Relaxed structures from a DFT study of Sb on Al's site in InAl7N8 (Cm)

They can include metastable forms and reference structures, such as a clean host or a free molecule. Learned potentials proposed many of the starting structures, and made any amorphous part.

A periodic cell (Al55In8N64Sb, charge +2), relaxed in r2SCAN:
128
Lattice="-10.1702 -6.3149 -0.003 10.1702 -6.3149 0.003 0.0301 -6.3149 10.9582" pbc="T T T"
N -2.974 -9.461 0.003
Al -0.02 -9.465 0.03
N 1.925 -9.478 0.032
N -8.045 -6.315 0.01
Al -5.105 -6.315 0.034
N -3.155 -6.315 0.028
N 2.114 -6.315 0.007
Al 5.046 -6.315 0.033
N 7.011 -6.315 0.034
N -2.974 -3.17 0.003
Al -0.02 -3.165 0.029
N 1.925 -3.152 0.031
Al 2.563 -11.053 0.95
Al -2.521 -11.035 0.879
Al -7.607 -7.892 0.947
Al 2.533 -7.894 0.949
Al 7.649 -7.91 0.881
Al 2.533 -4.736 0.949
N -0.66 -10.944 1.015
N -0.654 -8.008 1.02
Al -2.53 -7.886 0.951
N -5.734 -7.78 1.016
N 4.415 -7.783 1.007
N -5.735 -4.849 1.016
N 4.415 -4.847 1.007
Al -2.53 -4.743 0.951
N -0.653 -4.622 1.02
N -0.66 -1.686 1.015
N -3.213 -11.001 2.728
Al 0.046 -10.974 2.723
Al 4.991 -7.902 2.748
N 6.957 -7.945 2.73
Al 4.991 -4.728 2.748
Al 0.046 -1.657 2.722
N 1.923 -11.037 2.766
N -8.247 -7.908 2.763
Al -5.093 -7.869 2.755
N -3.176 -7.868 2.761
Al 0.002 -7.902 2.757
N 1.919 -7.916 2.771
Al -5.093 -4.761 2.755
N -3.176 -4.763 2.76
Al 0.002 -4.729 2.757
N 1.919 -4.714 2.771
N -0.705 -9.475 3.528
N -5.784 -6.315 3.528
N 4.4 -6.315 3.528
N -0.705 -3.156 3.528
Sb -2.499 -12.631 3.649
N -0.491 -12.631 3.67
Al 2.512 -12.63 3.659
Al -7.576 -9.467 3.663
N -5.656 -9.465 3.671
Al 2.594 -9.477 3.666
N 4.514 -9.48 3.674
Al 7.592 -9.547 3.681
Al -2.578 -9.399 3.677
Al -2.483 -6.315 3.655
N -0.563 -6.315 3.671
Al 2.477 -6.315 3.656
N 1.958 -12.629 5.512
In -10.141 -9.474 5.483
N -8.035 -9.465 5.487
Al -5.097 -9.463 5.523
N -3.138 -9.472 5.505
In 0.029 -9.471 5.486
N 2.135 -9.479 5.491
Al 5.073 -9.481 5.526
N 7.032 -9.473 5.507
In -5.055 -6.315 5.481
N -2.944 -6.315 5.482
Al 0.001 -6.314 5.524
N 1.96 -6.314 5.512
In 4.991 -6.314 5.522
N -3.019 -12.63 5.562
Al 0.054 -12.63 5.594
Al 2.577 -14.213 6.447
Al 7.654 -11.064 6.449
Al -7.622 -11.038 6.449
Al 2.577 -11.045 6.447
Al -2.516 -7.88 6.446
Al -2.522 -14.258 6.484
N -0.655 -14.094 6.494
N -0.655 -11.165 6.493
Al -2.522 -11.002 6.484
N -5.738 -10.915 6.509
N 4.45 -10.943 6.5
N -5.721 -8.001 6.498
N 4.432 -8.028 6.512
Al 2.548 -7.906 6.452
N -0.64 -7.781 6.496
N -0.64 -4.848 6.496
Al 0.006 -14.193 8.248
N 1.918 -14.189 8.242
Al 5.092 -14.225 8.245
N -8.251 -11.068 8.25
Al 0.006 -11.067 8.248
N 1.917 -11.07 8.242
Al 10.177 -11.071 8.244
Al 5.092 -11.034 8.244
N 7.009 -11.031 8.249
N -3.162 -7.914 8.246
Al 0.007 -7.873 8.241
N -3.171 -14.226 8.252
Al -5.088 -11.026 8.251
N -3.171 -11.033 8.253
N 1.919 -7.877 8.252
Al 5.083 -7.918 8.253
N -0.697 -12.63 9.002
N -5.787 -9.467 9.005
N 4.384 -9.478 9.007
N -0.699 -6.315 9.007
Al -2.479 -15.787 9.134
N -0.562 -15.789 9.145
Al 2.496 -15.785 9.136
Al -7.563 -12.63 9.133
N -5.642 -12.63 9.143
Al -2.582 -12.63 9.14
Al 2.603 -12.63 9.134
N 4.526 -12.629 9.148
Al 7.586 -12.63 9.125
Al -2.479 -9.473 9.134
N -0.562 -9.47 9.144
Al 2.497 -9.475 9.136
In -10.118 -12.63 10.946
In -5.057 -9.476 10.95
In 0.034 -12.63 10.955
In 5.113 -9.469 10.952

A periodic cell (Al55In8N64Sb), relaxed in r2SCAN:
128
Lattice="-10.1702 -6.3149 -0.003 10.1702 -6.3149 0.003 0.0301 -6.3149 10.9582" pbc="T T T"
In 0.009 -12.63 0.013
Al -0.04 -9.478 0.04
N 1.906 -9.477 0.013
N -8.051 -6.315 0.003
Al -5.102 -6.315 0.017
N -3.156 -6.315 0.009
In -0.031 -6.316 0
N 2.075 -6.315 0.003
Al 5.025 -6.315 0.038
N 6.99 -6.315 0.037
Al -0.039 -3.152 0.04
N 1.906 -3.154 0.013
Al -2.551 -11.022 0.916
Al 2.576 -11.04 0.934
Al -7.593 -7.905 0.931
Al 2.495 -7.896 0.944
Al 7.619 -7.923 0.918
Al 2.495 -4.735 0.944
N -0.673 -10.945 1.042
N -0.681 -8.013 1.02
Al -2.562 -7.888 0.953
N -5.723 -7.781 0.988
N 4.364 -7.783 0.99
N -5.723 -4.849 0.988
N 4.364 -4.847 0.99
Al -2.561 -4.741 0.953
N -0.681 -4.618 1.02
N -0.673 -1.686 1.042
N -3.344 -10.905 2.671
N 1.99 -10.946 2.706
N -8.181 -8 2.703
N 6.826 -8.039 2.673
Al -10.064 -7.936 2.749
Al 4.96 -7.911 2.735
Al 4.959 -4.719 2.736
Al 5.019 -11.087 2.762
Al 0.107 -11.009 2.753
Al -5.15 -7.858 2.759
Al -0.032 -7.916 2.762
N 1.883 -7.905 2.768
N -3.211 -7.85 2.759
N -3.212 -4.78 2.758
Al -0.032 -4.714 2.762
N 1.883 -4.726 2.768
Sb -2.418 -12.63 3.506
N -0.732 -9.497 3.519
N -5.884 -6.315 3.513
N 4.344 -6.315 3.507
N -0.732 -3.134 3.519
Al 7.542 -9.526 3.646
Al -2.628 -9.419 3.643
N 0.176 -12.63 3.729
Al 2.286 -12.63 3.668
Al -7.581 -9.485 3.661
N -5.685 -9.466 3.684
Al 2.589 -9.46 3.664
N 4.485 -9.478 3.686
Al -2.521 -6.315 3.659
N -0.595 -6.315 3.669
Al 2.447 -6.315 3.651
N -3.023 -12.629 5.514
In 5.042 -12.63 5.452
N -8.052 -9.467 5.494
Al -5.097 -9.478 5.514
N -3.143 -9.478 5.498
In 0.008 -9.479 5.477
N 2.118 -9.478 5.496
Al 5.073 -9.466 5.517
N 7.027 -9.466 5.5
In 10.178 -9.466 5.48
N -2.99 -6.315 5.485
Al -0.029 -6.315 5.518
N 1.927 -6.315 5.509
In 5.027 -6.314 5.472
Al 0.16 -12.63 5.591
N 2.073 -12.63 5.638
Al -2.516 -14.221 6.439
Al 7.625 -11.061 6.437
Al -7.631 -11.044 6.438
Al -2.515 -11.038 6.44
Al -2.545 -7.883 6.434
Al 2.539 -7.899 6.441
Al 2.604 -14.227 6.473
N -0.641 -14.08 6.492
N -0.641 -11.18 6.492
Al 2.603 -11.032 6.473
N -5.75 -10.935 6.493
N 4.473 -10.921 6.507
N -5.697 -8.023 6.504
N 4.42 -8.009 6.495
N -0.662 -7.783 6.495
N -0.663 -4.847 6.495
N -3.171 -14.224 8.228
Al 0.006 -14.194 8.242
Al 5.092 -14.227 8.245
N -8.263 -11.071 8.242
Al 0.006 -11.065 8.242
Al 10.162 -11.071 8.241
Al -5.089 -11.032 8.229
N -3.171 -11.035 8.229
Al 5.092 -11.032 8.245
N -3.166 -7.911 8.248
Al -0.008 -7.874 8.239
N 1.908 -7.873 8.245
Al 5.081 -7.912 8.232
N 1.918 -14.201 8.26
N 1.917 -11.059 8.26
N 7.004 -11.033 8.251
N -0.701 -12.63 8.996
N -5.788 -9.476 8.999
N 4.382 -9.469 9.002
N -0.703 -6.315 9.016
Al -2.483 -15.782 9.118
N -0.568 -15.788 9.144
Al 2.492 -15.791 9.136
Al -7.572 -12.63 9.129
N -5.648 -12.629 9.129
Al -2.587 -12.63 9.12
Al 2.591 -12.63 9.137
N 4.516 -12.629 9.145
Al 7.58 -12.63 9.138
Al -2.483 -9.477 9.118
N -0.568 -9.471 9.144
Al 2.492 -9.469 9.136
N -2.944 -15.772 10.938
N -2.944 -9.488 10.938
In 5.116 -15.777 10.953
In 5.116 -9.483 10.953

A periodic cell (Al55In8N64Sb, charge -2), relaxed in r2SCAN:
128
Lattice="-10.1702 -6.3149 -0.003 10.1702 -6.3149 0.003 0.0301 -6.3149 10.9582" pbc="T T T"
Al -0.026 -9.483 0.036
N 1.915 -9.477 0.002
In -10.143 -6.316 0
Al -5.091 -6.315 0.011
N -3.148 -6.315 0.006
In -0.043 -6.315 0.001
Al 5.034 -6.315 0.034
N 7.002 -6.315 0.016
N 1.916 -3.153 0.003
Al -0.026 -3.147 0.037
Al -2.525 -11.016 0.905
Al 2.577 -11.038 0.936
Al -7.593 -7.907 0.934
Al -2.571 -7.897 0.948
Al 2.496 -7.893 0.944
Al 7.645 -7.93 0.908
Al -2.57 -4.734 0.948
Al 2.496 -4.738 0.944
N -0.649 -10.947 1.021
N -0.689 -8.018 1.006
N -5.718 -7.784 0.981
N 4.355 -7.782 0.97
N -5.718 -4.846 0.98
N 4.355 -4.849 0.97
N -0.689 -4.612 1.006
N -0.65 -1.683 1.022
N -3.362 -10.735 2.517
N 6.806 -8.211 2.521
N 1.969 -10.942 2.698
N -8.202 -8.002 2.696
Al -0.055 -7.927 2.75
N 1.836 -7.922 2.749
Al 4.978 -7.886 2.733
Al -0.055 -4.702 2.749
N 1.836 -4.708 2.749
Al 4.979 -4.745 2.732
Al 5.018 -11.081 2.759
Al 0.054 -11.044 2.764
Al -10.117 -7.9 2.762
Al -5.152 -7.864 2.756
N -3.215 -7.828 2.76
N -3.214 -4.802 2.759
N 4.186 -6.315 3.439
N -0.741 -9.495 3.513
N -5.895 -6.315 3.499
N -0.741 -3.134 3.514
Sb -2.782 -12.632 3.584
Al -7.587 -9.487 3.646
Al 2.583 -9.457 3.649
Al 7.537 -9.525 3.621
Al -2.634 -9.421 3.617
Al 2.37 -6.315 3.628
N 0.183 -12.629 3.739
Al 2.241 -12.629 3.667
N -5.693 -9.468 3.677
N 4.477 -9.476 3.681
Al -2.531 -6.315 3.655
N -0.605 -6.314 3.662
In 5.03 -12.63 5.445
In 5.183 -6.314 5.36
N -8.04 -9.479 5.486
Al -5.091 -9.503 5.505
N -3.132 -9.483 5.498
In 0.02 -9.463 5.457
N 2.13 -9.466 5.489
N 7.039 -9.463 5.501
Al 5.08 -9.441 5.508
N -2.996 -6.315 5.482
Al -0.038 -6.315 5.515
N 1.894 -6.315 5.502
In 0.02 -3.167 5.457
Al 0.114 -12.629 5.586
N 2.067 -12.63 5.645
N -2.921 -12.63 5.937
Al -7.598 -11.066 6.412
Al 7.622 -11.058 6.425
Al -2.548 -7.888 6.422
Al 2.573 -7.878 6.415
Al -2.466 -14.243 6.527
Al 2.602 -14.231 6.465
N -0.581 -14.121 6.513
N -0.582 -11.138 6.514
N -5.728 -10.975 6.466
Al -2.467 -11.017 6.527
Al 2.601 -11.028 6.465
N 4.477 -10.911 6.498
N -5.693 -8.033 6.495
N 4.442 -7.969 6.469
N -0.667 -7.781 6.49
N -0.667 -4.849 6.49
Al 0.039 -14.201 8.249
N -8.244 -11.074 8.226
Al 0.039 -11.058 8.25
Al -5.064 -11.037 8.207
Al 5.099 -11.027 8.236
N 7.013 -11.041 8.241
Al -5.072 -7.917 8.233
N -3.158 -7.904 8.238
Al 0.011 -7.871 8.225
N 1.927 -7.871 8.229
Al 5.107 -7.908 8.21
Al 0.011 -4.758 8.224
N -3.158 -14.273 8.297
N 1.944 -14.203 8.268
N 1.944 -11.056 8.268
N -3.158 -10.986 8.298
N -0.686 -12.63 8.987
N -5.774 -9.482 8.992
N 4.397 -9.462 8.995
N -0.687 -6.315 9.005
Al -2.462 -15.801 9.127
N -0.542 -15.8 9.14
Al 2.514 -15.797 9.131
Al -7.548 -12.63 9.114
N -5.629 -12.63 9.122
Al -2.583 -12.63 9.101
Al 2.604 -12.63 9.141
N 4.524 -12.63 9.135
Al 7.59 -12.63 9.129
Al -2.462 -9.458 9.127
N -0.542 -9.459 9.141
Al 2.514 -9.462 9.131
N -2.921 -15.77 10.914
N -8 -12.63 10.947
N -2.921 -9.49 10.914
N 2.091 -12.63 10.957
In -5.025 -9.451 10.952
In 5.144 -9.493 10.955

A periodic cell (Al55In8N64Sb, charge -1, atomic moments summing to 0.5 μB), relaxed in r2SCAN:
128
Lattice="-10.1702 -6.3149 -0.003 10.1702 -6.3149 0.003 0.0301 -6.3149 10.9582" pbc="T T T"
In -5.051 -9.494 0.001
Al -0.015 -9.467 0.03
N 1.927 -9.47 0.013
In 5.12 -9.451 0.004
In -10.145 -6.315 0.012
N -8.029 -6.315 0.004
Al -5.083 -6.315 0.025
N -3.139 -6.314 0.025
In -0.025 -6.315 -0.001
N 2.08 -6.316 0.003
Al 5.036 -6.315 0.035
N 6.985 -6.315 0.005
Al -0.016 -3.163 0.03
N 1.927 -3.16 0.013
Al -2.515 -11.059 0.938
Al 2.591 -11.037 0.935
Al -7.58 -7.908 0.932
Al 2.509 -7.892 0.946
Al 7.656 -7.884 0.943
Al 2.508 -4.738 0.946
N -0.626 -10.924 1.015
N -0.665 -8.01 1.022
Al -2.548 -7.9 0.962
N -5.707 -7.787 0.991
N 4.37 -7.778 0.994
N 4.369 -4.852 0.993
N -5.708 -4.843 0.991
Al -2.548 -4.729 0.962
N -0.665 -4.62 1.021
N -0.627 -1.706 1.016
N -3.355 -10.842 2.634
N 6.818 -8.098 2.641
Al 0.111 -11.009 2.737
N 1.997 -10.946 2.709
N -8.173 -7.999 2.705
Al -10.059 -7.937 2.734
Al 4.975 -7.913 2.742
Al 4.974 -4.716 2.74
Al 5.034 -11.085 2.768
Al -5.136 -7.86 2.765
Al -0.023 -7.916 2.764
N 1.891 -7.903 2.772
N -3.199 -7.845 2.769
N -3.199 -4.783 2.769
Al -0.023 -4.714 2.764
N 1.891 -4.727 2.772
Sb -2.37 -12.625 3.361
N -0.725 -9.497 3.514
N -5.876 -6.315 3.516
N 4.355 -6.314 3.516
N -0.725 -3.133 3.515
N 0.16 -12.63 3.717
Al 2.289 -12.63 3.667
Al -7.574 -9.485 3.666
N -5.683 -9.462 3.692
Al 2.597 -9.46 3.668
N 4.488 -9.482 3.694
Al 7.544 -9.517 3.655
Al -2.627 -9.427 3.651
Al -2.513 -6.314 3.665
N -0.587 -6.315 3.672
Al 2.464 -6.315 3.659
In 5.052 -12.63 5.454
N -8.051 -9.469 5.495
Al -5.089 -9.484 5.524
N -3.136 -9.476 5.511
In 0.007 -9.482 5.474
N 2.119 -9.476 5.498
Al 5.081 -9.461 5.526
N 7.035 -9.469 5.514
In 10.177 -9.464 5.478
N -2.981 -6.315 5.492
Al -0.022 -6.315 5.521
N 1.928 -6.315 5.512
In 5.093 -6.315 5.476
Al 0.127 -12.63 5.582
N 2.06 -12.63 5.63
N -3.044 -12.631 5.754
Al 7.632 -11.057 6.439
Al -7.617 -11.047 6.438
Al -2.538 -7.888 6.436
Al 2.554 -7.897 6.441
Al -2.514 -14.213 6.483
Al 2.602 -14.224 6.47
N -0.626 -14.09 6.502
N -0.626 -11.17 6.502
Al -2.514 -11.047 6.482
Al 2.601 -11.035 6.47
N -5.749 -10.935 6.5
N 4.474 -10.924 6.509
N -5.697 -8.021 6.506
N 4.42 -8.01 6.503
N -0.654 -7.782 6.496
N -0.654 -4.848 6.497
Al 0.019 -14.195 8.242
N -8.249 -11.072 8.245
Al 0.018 -11.064 8.242
Al 10.177 -11.071 8.242
Al -5.07 -11.031 8.233
Al 5.102 -11.031 8.247
Al -5.069 -7.913 8.244
N -3.156 -7.908 8.248
Al 0.007 -7.873 8.239
N 1.921 -7.873 8.248
Al 5.1 -7.914 8.235
N -3.158 -14.252 8.285
N 1.93 -14.201 8.263
N 1.929 -11.058 8.263
N -3.158 -11.007 8.284
N 7.015 -11.036 8.251
N -0.69 -12.63 8.996
N -5.773 -9.474 9.008
N 4.397 -9.471 9.011
N -0.691 -6.315 9.015
Al -2.466 -15.795 9.14
N -0.549 -15.79 9.142
Al 2.511 -15.791 9.138
Al -7.551 -12.63 9.13
N -5.63 -12.63 9.137
Al -2.581 -12.63 9.128
Al 2.6 -12.63 9.138
N 4.519 -12.63 9.141
Al 7.588 -12.63 9.134
Al -2.467 -9.465 9.14
N -0.549 -9.47 9.142
Al 2.511 -9.469 9.138
N -2.915 -15.79 10.953
N -2.915 -9.468 10.954

A periodic cell (Al55In8N64Sb, charge +1, atomic moments summing to 0.7 μB), relaxed in r2SCAN:
128
Lattice="-10.1702 -6.3149 -0.003 10.1702 -6.3149 0.003 0.0301 -6.3149 10.9582" pbc="T T T"
Al -0.023 -9.472 0.036
N 1.923 -9.48 0.026
In -10.155 -6.315 0.004
N -8.044 -6.315 0.007
Al -5.097 -6.315 0.027
N -3.149 -6.315 0.014
In -0.003 -6.315 -0.001
N 2.105 -6.315 0.004
Al 5.045 -6.315 0.038
N 7.008 -6.315 0.039
Al -0.023 -3.158 0.036
N 1.923 -3.15 0.026
Al 2.571 -11.051 0.947
Al -2.535 -11.019 0.904
Al -7.6 -7.894 0.944
Al -2.534 -7.885 0.948
Al 2.524 -7.895 0.946
Al 7.636 -7.926 0.907
Al -2.534 -4.745 0.948
Al 2.524 -4.735 0.946
N -0.66 -10.941 1.032
N -0.656 -8.009 1.021
N -5.726 -7.78 1.007
N 4.397 -7.787 0.995
N -5.726 -4.849 1.007
N 4.397 -4.844 0.995
N -0.656 -4.621 1.021
N -0.66 -1.689 1.032
Al 0.069 -10.989 2.743
N -3.29 -10.873 2.684
N 6.881 -8.072 2.687
Al 4.985 -7.919 2.74
Al 4.985 -4.711 2.74
Al 0.069 -1.641 2.743
N 1.949 -11.025 2.758
N -8.222 -7.92 2.755
Al -5.096 -7.867 2.754
Al -0.004 -7.906 2.76
N 1.911 -7.915 2.768
N -3.177 -7.846 2.756
Al -5.096 -4.763 2.754
N -3.177 -4.784 2.756
Al -0.004 -4.724 2.76
N 1.912 -4.715 2.768
Sb -2.446 -12.63 3.525
N -0.707 -9.478 3.527
N -5.789 -6.315 3.525
N 4.389 -6.315 3.508
N -0.707 -3.153 3.527
N -0.315 -12.63 3.72
Al 2.499 -12.63 3.664
Al 7.577 -9.553 3.665
Al -7.578 -9.469 3.665
N -5.675 -9.452 3.676
Al 2.592 -9.475 3.668
N 4.495 -9.492 3.679
Al -2.593 -9.392 3.661
Al -2.487 -6.315 3.657
N -0.566 -6.315 3.672
Al 2.478 -6.315 3.651
N -2.979 -12.629 5.504
N 1.999 -12.629 5.538
In -10.145 -9.473 5.482
N -8.037 -9.469 5.492
Al -5.091 -9.467 5.516
N -3.134 -9.466 5.501
In 0.026 -9.471 5.485
N 2.133 -9.476 5.496
Al 5.079 -9.477 5.519
N 7.036 -9.478 5.505
In -5.062 -6.315 5.477
N -2.948 -6.315 5.485
Al -0.001 -6.314 5.521
N 1.955 -6.315 5.506
In 5.048 -6.314 5.483
Al 0.087 -12.63 5.596
Al -2.509 -14.238 6.45
Al 7.652 -11.062 6.447
Al -7.612 -11.046 6.441
Al -2.509 -11.021 6.45
Al -2.517 -7.881 6.443
Al 2.558 -7.898 6.444
Al 2.588 -14.218 6.453
N -0.639 -14.092 6.501
N -0.639 -11.167 6.5
Al 2.588 -11.041 6.454
N -5.729 -10.93 6.493
N 4.46 -10.936 6.502
N -5.711 -8.008 6.499
N 4.441 -8.013 6.496
N -0.64 -7.779 6.498
N -0.64 -4.85 6.499
N -3.161 -14.223 8.231
Al 0.014 -14.194 8.249
N 1.926 -14.192 8.248
Al 5.098 -14.226 8.244
N -8.245 -11.07 8.245
Al 0.014 -11.064 8.249
N 1.926 -11.067 8.249
Al -5.078 -11.031 8.235
N -3.161 -11.037 8.231
Al 5.098 -11.033 8.244
N 7.013 -11.033 8.25
N -3.157 -7.912 8.246
Al 0.011 -7.872 8.241
N 1.925 -7.875 8.248
Al 5.092 -7.913 8.238
Al 0.011 -4.757 8.241
N -0.69 -12.629 9.001
N -5.779 -9.473 8.998
N 4.392 -9.471 9.001
N -0.693 -6.315 9.014
Al -2.472 -15.782 9.12
N -0.554 -15.79 9.145
Al 2.503 -15.788 9.135
Al -7.558 -12.629 9.131
N -5.636 -12.629 9.137
Al -2.576 -12.63 9.126
Al 2.607 -12.63 9.136
N 4.53 -12.63 9.147
Al 7.589 -12.63 9.135
Al -2.472 -9.477 9.12
N -0.554 -9.469 9.146
Al 2.503 -9.471 9.135
N -2.936 -15.767 10.94
In -5.047 -9.472 10.946
N -2.936 -9.493 10.94
In 5.123 -9.473 10.949

A periodic cell (Al55In8N64Sb, charge -2), relaxed in r2SCAN:
128
Lattice="-10.1702 -6.3149 -0.003 10.1702 -6.3149 0.003 0.0301 -6.3149 10.9582" pbc="T T T"
In -5.017 -9.506 0.035
Al -0.044 -9.491 0.041
N 1.906 -9.482 0.012
In 5.117 -9.451 0.014
In -10.152 -6.323 0.03
N -8.034 -6.319 0.009
Al -5.08 -6.316 0.031
N -3.138 -6.308 0.014
Al 5.033 -6.311 0.04
N 6.992 -6.307 0.018
N 1.902 -3.149 0.015
Al -0.041 -3.147 0.053
Al 2.582 -11.037 0.946
Al -7.578 -7.911 0.941
Al 2.485 -7.895 0.936
Al 7.606 -7.904 0.918
Al 2.493 -4.741 0.933
Al -2.556 -11.009 0.959
N -0.66 -10.95 1.033
N -0.667 -8.02 1.025
Al -2.557 -7.9 0.966
N -5.708 -7.787 0.993
N 4.335 -7.777 0.967
N 4.329 -4.86 0.964
N -5.711 -4.844 0.997
Al -2.552 -4.725 0.973
N -0.665 -4.626 1.018
N -0.674 -1.686 1.062
N -3.445 -10.608 2.474
N 6.769 -8.15 2.545
N 1.972 -10.942 2.706
N -8.182 -7.999 2.707
Al 4.975 -7.904 2.709
Al 5.007 -4.685 2.705
Al 5.058 -11.069 2.775
Al 0.053 -11.026 2.764
Al -10.075 -7.972 2.786
Al -5.117 -7.865 2.769
Al -0.027 -7.926 2.768
N 1.888 -7.903 2.767
N -3.186 -7.784 2.774
N -3.181 -4.753 2.779
Al 0.007 -4.769 2.752
N 1.907 -4.742 2.759
N -0.725 -9.488 3.521
N -5.874 -6.305 3.511
N 4.363 -6.302 3.489
N -0.65 -3.234 3.508
Al -2.644 -9.437 3.595
Al 2.479 -6.317 3.643
Sb -2.221 -12.952 3.738
N 0.198 -12.622 3.746
Al 2.29 -12.623 3.662
Al -7.582 -9.488 3.667
Al 2.589 -9.463 3.661
N 4.473 -9.471 3.693
N -5.712 -9.447 3.708
Al 7.605 -9.428 3.655
Al -2.508 -6.283 3.666
N -0.577 -6.335 3.678
In 5.053 -12.624 5.449
In 5.049 -6.298 5.449
N -8.057 -9.468 5.505
Al -5.089 -9.476 5.51
N -3.135 -9.462 5.496
In 0.003 -9.479 5.47
N 2.117 -9.476 5.501
Al 5.086 -9.462 5.516
N 7.02 -9.495 5.522
In 10.168 -9.461 5.479
N -2.978 -6.312 5.496
Al -0.016 -6.315 5.519
N 1.938 -6.314 5.508
Al 0.179 -12.634 5.616
N 2.089 -12.626 5.645
N -3.063 -12.594 5.696
Al -2.489 -14.214 6.403
Al 7.63 -11.06 6.438
Al -7.619 -11.043 6.439
Al -2.538 -7.883 6.426
Al 2.557 -7.897 6.439
Al 2.615 -14.231 6.476
N -0.6 -14.084 6.526
N -0.628 -11.174 6.503
Al -2.517 -11.014 6.454
Al 2.612 -11.026 6.478
N -5.749 -10.927 6.501
N 4.476 -10.917 6.515
N -5.687 -8.017 6.509
N 4.428 -8 6.495
N -0.65 -7.781 6.502
N -0.651 -4.853 6.503
N -3.148 -14.23 8.225
Al 5.105 -14.225 8.248
N -8.245 -11.078 8.248
Al 0.019 -11.059 8.248
Al -5.072 -11.028 8.231
N 7.02 -11.038 8.248
N -3.152 -7.903 8.246
Al 0.009 -7.872 8.243
N 1.924 -7.872 8.248
Al 5.111 -7.915 8.23
Al 0.01 -4.761 8.242
Al 0.032 -14.199 8.257
N 1.942 -14.202 8.27
N 1.931 -11.052 8.269
N -3.158 -11.015 8.253
Al 5.107 -11.023 8.252
N -0.69 -12.628 8.99
N -5.771 -9.474 9.011
N 4.408 -9.463 9.025
N -0.685 -6.317 9.025
Al -2.46 -15.774 9.095
N -0.539 -15.794 9.136
Al 2.511 -15.795 9.145
Al -7.549 -12.633 9.136
N -5.626 -12.628 9.136
Al -2.581 -12.632 9.114
Al 2.605 -12.628 9.141
N 4.524 -12.626 9.139
Al 7.591 -12.623 9.145
Al -2.47 -9.47 9.119
N -0.553 -9.464 9.147
Al 2.52 -9.463 9.15
N -2.888 -15.752 10.885
N -2.917 -9.487 10.921
In -0.019 -12.639 10.954
N 2.081 -12.634 10.95

A periodic cell (Al27In4N32Sb, charge -2), relaxed in r2SCAN:
64
Lattice="-5.0701 6.3149 5.4776 5.0701 6.3149 -5.4776 -5.1002 6.3149 -5.4806" pbc="T T T"
Al 0.046 11.013 -8.224
Sb -2.473 12.613 -7.709
N -0.76 9.493 -7.452
Al -2.657 9.429 -7.32
Al -2.654 15.81 -7.317
N -0.082 12.625 -7.25
Al -5.121 9.494 -5.453
N -3.176 9.48 -5.464
In 0.016 9.465 -5.499
N 2.116 9.5 -5.474
In -5.008 12.621 -5.538
Al -5.119 15.748 -5.456
N -3.173 15.764 -5.462
N -3.115 12.625 -4.843
Al -2.572 7.889 -4.566
N -0.72 7.77 -4.536
Al 2.55 7.867 -4.542
N -5.717 8.027 -4.485
N -5.759 10.936 -4.474
N -5.757 14.309 -4.474
N -5.715 17.214 -4.489
Al -2.555 11.017 -4.427
N -0.658 11.131 -4.449
Al -2.554 14.23 -4.424
N 1.665 4.4 -2.931
N 1.675 8.193 -2.917
N -3.121 4.673 -2.754
Al -0.145 4.702 -2.768
N -3.119 7.943 -2.755
Al -0.143 7.911 -2.769
Al -5.022 7.918 -2.744
Al -5.103 11.015 -2.742
Al -0.018 11.057 -2.713
Al -5.104 14.228 -2.741
N -3.212 10.943 -2.62
N -3.213 14.303 -2.618
N -0.767 6.308 -1.979
N -5.828 9.438 -1.973
N -0.749 12.624 -1.978
Al -2.656 12.623 -1.892
N -0.618 3.126 -1.795
Al -2.502 3.166 -1.788
Al -2.733 6.307 -1.808
Al -2.499 9.45 -1.792
N -0.614 9.488 -1.8
Al -7.596 12.62 -1.823
N -5.683 12.621 -1.844
N -2.949 9.428 -0.001
In -5.046 9.467 -0.016
N -8.098 12.623 -0.008
Al -5.117 12.62 -0.005
N -3.195 12.622 -0.047
In -0.045 12.621 -0.01
Al -5.06 6.308 0.089
N -3.106 6.306 0.103
Al -7.644 11.04 0.911
Al -2.519 11.062 0.934
N -5.793 11.159 0.942
Al -2.515 4.733 0.978
N -5.727 7.801 1.03
Al -2.513 7.881 0.976
N -3.177 4.782 2.788
N -3.175 7.827 2.787
Al -5.086 7.875 2.765
